Relaxed surfaces of Ru11Ni11Al20Te2 (P-4m2)

Miller indices refer to the conventional cell with roughly a = 4.1 Å, c = 35.8 Å. A slab's termination, or an adsorbate's site, needn't be the most stable one. Unless it was free, the lattice is the bulk crystal's, which may come from another functional.

A (001) slab (20 Al, 11 Ni, 11 Ru and 2 Te atoms), relaxed in r2SCAN:
44
Lattice="4.0925 0 0 0 4.0925 0 0 0 47.4045" pbc="T T F"
Te 2.046 0 7.217
Ni 0 0 8.756
Ni 2.046 2.046 8.751
Al 0 2.046 10.139
Al 2.046 0 10.18
Ru 0 0 11.672
Ru 2.046 2.046 11.653
Al 2.046 0 13.169
Al 0 2.046 13.163
Ru 0 0 14.707
Ni 2.046 2.046 14.67
Al 2.046 0 16.177
Al 0 2.046 16.176
Ru 0 0 17.7
Ni 2.046 2.046 17.676
Al 2.046 0 19.19
Al 0 2.046 19.19
Ru 0 0 20.7
Ni 2.046 2.046 20.699
Al 2.046 0 22.198
Al 0 2.046 22.199
Ru 0 0 23.702
Ni 2.046 2.046 23.702
Al 2.046 0 25.206
Al 0 2.046 25.206
Ru 0 0 26.705
Ni 2.046 2.046 26.706
Al 2.046 0 28.214
Al 0 2.046 28.215
Ru 0 0 29.705
Ni 2.046 2.046 29.729
Al 2.046 0 31.228
Al 0 2.046 31.228
Ru 0 0 32.697
Ni 2.046 2.046 32.734
Al 2.046 0 34.241
Al 0 2.046 34.236
Ru 0 0 35.732
Ru 2.046 2.046 35.751
Al 0 2.046 37.224
Al 2.046 0 37.265
Ni 0 0 38.648
Ni 2.046 2.046 38.654
Te 0 2.046 40.187

A (001) slab with H added as an adsorbate (40 Al, 1 H, 22 Ni, 22 Ru and 4 Te atoms), relaxed in r2SCAN with the first 78 atoms held:
89
Lattice="4.0925 4.0925 0 -4.0925 4.0925 0 0 0 47.4045" pbc="T T F"
Te -2.046 4.093 5.967
Te 2.046 4.093 5.967
Ni 0 0 7.506
Ni -2.046 2.046 7.501
Ni 2.046 2.046 7.501
Ni 0 4.093 7.506
Al 0 2.046 8.889
Al -2.046 4.093 8.93
Al 2.046 4.093 8.93
Al 0 6.139 8.889
Ru 0 0 10.422
Ru -2.046 2.046 10.403
Ru 2.046 2.046 10.403
Ru 0 4.093 10.422
Al 0 2.046 11.913
Al -2.046 4.093 11.919
Al 2.046 4.093 11.919
Al 0 6.139 11.913
Ni -2.046 2.046 13.42
Ni 2.046 2.046 13.42
Ru 0 0 13.457
Ru 0 4.093 13.457
Al 0 2.046 14.926
Al -2.046 4.093 14.927
Al 2.046 4.093 14.927
Al 0 6.139 14.926
Ru 0 0 16.45
Ni -2.046 2.046 16.426
Ni 2.046 2.046 16.426
Ru 0 4.093 16.45
Al 0 2.046 17.94
Al -2.046 4.093 17.94
Al 2.046 4.093 17.94
Al 0 6.139 17.94
Ru 0 0 19.45
Ni -2.046 2.046 19.449
Ni 2.046 2.046 19.449
Ru 0 4.093 19.45
Al 0 2.046 20.949
Al -2.046 4.093 20.948
Al 2.046 4.093 20.948
Al 0 6.139 20.949
Ru 0 0 22.452
Ni -2.046 2.046 22.452
Ni 2.046 2.046 22.452
Ru 0 4.093 22.452
Al 0 2.046 23.956
Al -2.046 4.093 23.956
Al 2.046 4.093 23.956
Al 0 6.139 23.956
Ru 0 0 25.455
Ni -2.046 2.046 25.456
Ni 2.046 2.046 25.456
Ru 0 4.093 25.455
Al 0 2.046 26.965
Al -2.046 4.093 26.964
Al 2.046 4.093 26.964
Al 0 6.139 26.965
Ru 0 0 28.455
Ni -2.046 2.046 28.479
Ni 2.046 2.046 28.479
Ru 0 4.093 28.455
Al 0 2.046 29.978
Al -2.046 4.093 29.978
Al 2.046 4.093 29.978
Al 0 6.139 29.978
Ru 0 0 31.447
Ru 0 4.093 31.447
Ni -2.046 2.046 31.484
Ni 2.046 2.046 31.484
Al 0 2.046 32.986
Al -2.046 4.093 32.991
Al 2.046 4.093 32.991
Al 0 6.139 32.986
Ru 0 0 34.482
Ru -2.046 2.046 34.501
Ru 2.046 2.046 34.501
Ru 0 4.093 34.482
Al 0.013 2.059 35.984
Al -2.061 4.079 35.956
Al 2.038 4.083 36.018
Al 0.007 6.148 35.972
Ni -0.017 0.017 37.385
Ni -0.08 4.126 37.447
Ni 2.061 6.12 37.394
Ni -2.015 6.054 37.462
H -1.633 4.505 37.792
Te -0.008 2.04 38.957
Te 0.09 6.227 38.972

A (001) slab with H added as an adsorbate (40 Al, 1 H, 22 Ni, 22 Ru and 4 Te atoms), relaxed in r2SCAN with the first 78 atoms held:
89
Lattice="4.0925 4.0925 0 -4.0925 4.0925 0 0 0 47.4045" pbc="T T F"
Te -2.046 4.093 5.967
Te 2.046 4.093 5.967
Ni 0 0 7.506
Ni -2.046 2.046 7.501
Ni 2.046 2.046 7.501
Ni 0 4.093 7.506
Al 0 2.046 8.889
Al -2.046 4.093 8.93
Al 2.046 4.093 8.93
Al 0 6.139 8.889
Ru 0 0 10.422
Ru -2.046 2.046 10.403
Ru 2.046 2.046 10.403
Ru 0 4.093 10.422
Al 0 2.046 11.913
Al -2.046 4.093 11.919
Al 2.046 4.093 11.919
Al 0 6.139 11.913
Ni -2.046 2.046 13.42
Ni 2.046 2.046 13.42
Ru 0 0 13.457
Ru 0 4.093 13.457
Al 0 2.046 14.926
Al -2.046 4.093 14.927
Al 2.046 4.093 14.927
Al 0 6.139 14.926
Ru 0 0 16.45
Ni -2.046 2.046 16.426
Ni 2.046 2.046 16.426
Ru 0 4.093 16.45
Al 0 2.046 17.94
Al -2.046 4.093 17.94
Al 2.046 4.093 17.94
Al 0 6.139 17.94
Ru 0 0 19.45
Ni -2.046 2.046 19.449
Ni 2.046 2.046 19.449
Ru 0 4.093 19.45
Al 0 2.046 20.949
Al -2.046 4.093 20.948
Al 2.046 4.093 20.948
Al 0 6.139 20.949
Ru 0 0 22.452
Ni -2.046 2.046 22.452
Ni 2.046 2.046 22.452
Ru 0 4.093 22.452
Al 0 2.046 23.956
Al -2.046 4.093 23.956
Al 2.046 4.093 23.956
Al 0 6.139 23.956
Ru 0 0 25.455
Ni -2.046 2.046 25.456
Ni 2.046 2.046 25.456
Ru 0 4.093 25.455
Al 0 2.046 26.965
Al -2.046 4.093 26.964
Al 2.046 4.093 26.964
Al 0 6.139 26.965
Ru 0 0 28.455
Ni -2.046 2.046 28.479
Ni 2.046 2.046 28.479
Ru 0 4.093 28.455
Al 0 2.046 29.978
Al -2.046 4.093 29.978
Al 2.046 4.093 29.978
Al 0 6.139 29.978
Ru 0 0 31.447
Ru 0 4.093 31.447
Ni -2.046 2.046 31.484
Ni 2.046 2.046 31.484
Al 0 2.046 32.986
Al -2.046 4.093 32.991
Al 2.046 4.093 32.991
Al 0 6.139 32.986
Ru 0 0 34.482
Ru -2.046 2.046 34.501
Ru 2.046 2.046 34.501
Ru 0 4.093 34.482
Al -2.046 4.077 35.923
Al 0.005 2.057 35.982
Al 2.046 4.084 36.039
Al -0.005 6.15 35.982
Ni -2.046 2.047 37.396
Ni -4.009 4.118 37.422
Ni -0.084 4.118 37.422
Ni -2.046 6.015 37.472
H -2.046 4.447 37.77
Te -0.047 2.082 38.967
Te 0.047 6.175 38.967

A (001) slab with H added as an adsorbate (40 Al, 1 H, 22 Ni, 22 Ru and 4 Te atoms), relaxed in r2SCAN with the first 78 atoms held:
89
Lattice="4.0925 4.0925 0 -4.0925 4.0925 0 0 0 47.4045" pbc="T T F"
Te -2.046 4.093 5.967
Te 2.046 4.093 5.967
Ni 0 0 7.506
Ni -2.046 2.046 7.501
Ni 2.046 2.046 7.501
Ni 0 4.093 7.506
Al 0 2.046 8.889
Al -2.046 4.093 8.93
Al 2.046 4.093 8.93
Al 0 6.139 8.889
Ru 0 0 10.422
Ru -2.046 2.046 10.403
Ru 2.046 2.046 10.403
Ru 0 4.093 10.422
Al 0 2.046 11.913
Al -2.046 4.093 11.919
Al 2.046 4.093 11.919
Al 0 6.139 11.913
Ni -2.046 2.046 13.42
Ni 2.046 2.046 13.42
Ru 0 0 13.457
Ru 0 4.093 13.457
Al 0 2.046 14.926
Al -2.046 4.093 14.927
Al 2.046 4.093 14.927
Al 0 6.139 14.926
Ru 0 0 16.45
Ni -2.046 2.046 16.426
Ni 2.046 2.046 16.426
Ru 0 4.093 16.45
Al 0 2.046 17.94
Al -2.046 4.093 17.94
Al 2.046 4.093 17.94
Al 0 6.139 17.94
Ru 0 0 19.45
Ni -2.046 2.046 19.449
Ni 2.046 2.046 19.449
Ru 0 4.093 19.45
Al 0 2.046 20.949
Al -2.046 4.093 20.948
Al 2.046 4.093 20.948
Al 0 6.139 20.949
Ru 0 0 22.452
Ni -2.046 2.046 22.452
Ni 2.046 2.046 22.452
Ru 0 4.093 22.452
Al 0 2.046 23.956
Al -2.046 4.093 23.956
Al 2.046 4.093 23.956
Al 0 6.139 23.956
Ru 0 0 25.455
Ni -2.046 2.046 25.456
Ni 2.046 2.046 25.456
Ru 0 4.093 25.455
Al 0 2.046 26.965
Al -2.046 4.093 26.964
Al 2.046 4.093 26.964
Al 0 6.139 26.965
Ru 0 0 28.455
Ni -2.046 2.046 28.479
Ni 2.046 2.046 28.479
Ru 0 4.093 28.455
Al 0 2.046 29.978
Al -2.046 4.093 29.978
Al 2.046 4.093 29.978
Al 0 6.139 29.978
Ru 0 0 31.447
Ru 0 4.093 31.447
Ni -2.046 2.046 31.484
Ni 2.046 2.046 31.484
Al 0 2.046 32.986
Al -2.046 4.093 32.991
Al 2.046 4.093 32.991
Al 0 6.139 32.986
Ru 0 0 34.482
Ru -2.046 2.046 34.501
Ru 2.046 2.046 34.501
Ru 0 4.093 34.482
Al -2.046 4.093 35.886
Al 0 2.046 35.99
Al 0 6.139 35.99
Al 2.046 4.093 36.069
Ni -2.046 2.176 37.442
Ni -3.968 4.093 37.432
Ni -0.124 4.093 37.432
Ni -2.046 6.01 37.442
H -2.046 4.093 37.734
Te 0 2.046 38.971
Te 0 6.139 38.971

A (001) slab with O2H added as an adsorbate (40 Al, 1 H, 22 Ni, 2 O, 22 Ru and 4 Te atoms), relaxed in r2SCAN with the first 78 atoms held:
91
Lattice="4.0925 4.0925 0 -4.0925 4.0925 0 0 0 47.4045" pbc="T T F"
Te -2.046 4.093 5.967
Te 2.046 4.093 5.967
Ni 0 0 7.506
Ni -2.046 2.046 7.501
Ni 2.046 2.046 7.501
Ni 0 4.093 7.506
Al 0 2.046 8.889
Al -2.046 4.093 8.93
Al 2.046 4.093 8.93
Al 0 6.139 8.889
Ru 0 0 10.422
Ru -2.046 2.046 10.403
Ru 2.046 2.046 10.403
Ru 0 4.093 10.422
Al 0 2.046 11.913
Al -2.046 4.093 11.919
Al 2.046 4.093 11.919
Al 0 6.139 11.913
Ni -2.046 2.046 13.42
Ni 2.046 2.046 13.42
Ru 0 0 13.457
Ru 0 4.093 13.457
Al 0 2.046 14.926
Al -2.046 4.093 14.927
Al 2.046 4.093 14.927
Al 0 6.139 14.926
Ru 0 0 16.45
Ni -2.046 2.046 16.426
Ni 2.046 2.046 16.426
Ru 0 4.093 16.45
Al 0 2.046 17.94
Al -2.046 4.093 17.94
Al 2.046 4.093 17.94
Al 0 6.139 17.94
Ru 0 0 19.45
Ni -2.046 2.046 19.449
Ni 2.046 2.046 19.449
Ru 0 4.093 19.45
Al 0 2.046 20.949
Al -2.046 4.093 20.948
Al 2.046 4.093 20.948
Al 0 6.139 20.949
Ru 0 0 22.452
Ni -2.046 2.046 22.452
Ni 2.046 2.046 22.452
Ru 0 4.093 22.452
Al 0 2.046 23.956
Al -2.046 4.093 23.956
Al 2.046 4.093 23.956
Al 0 6.139 23.956
Ru 0 0 25.455
Ni -2.046 2.046 25.456
Ni 2.046 2.046 25.456
Ru 0 4.093 25.455
Al 0 2.046 26.965
Al -2.046 4.093 26.964
Al 2.046 4.093 26.964
Al 0 6.139 26.965
Ru 0 0 28.455
Ni -2.046 2.046 28.479
Ni 2.046 2.046 28.479
Ru 0 4.093 28.455
Al 0 2.046 29.978
Al -2.046 4.093 29.978
Al 2.046 4.093 29.978
Al 0 6.139 29.978
Ru 0 0 31.447
Ru 0 4.093 31.447
Ni -2.046 2.046 31.484
Ni 2.046 2.046 31.484
Al 0 2.046 32.986
Al -2.046 4.093 32.991
Al 2.046 4.093 32.991
Al 0 6.139 32.986
Ru 0 0 34.482
Ru -2.046 2.046 34.501
Ru 2.046 2.046 34.501
Ru 0 4.093 34.482
Al 0.003 2.043 35.933
Al -2.049 4.097 36.007
Al 2.043 4.097 36.012
Al 0.005 6.132 35.962
Ni -2.051 2.065 37.403
Ni -0.016 4.092 37.398
Ni -2.008 6.149 37.4
Ni -0.008 8.145 37.397
Te -0.007 2.052 38.818
Te 0.017 6.111 38.954
O -0.266 2.358 40.894
O -1.204 3.401 41.127
H -2.016 2.902 41.307
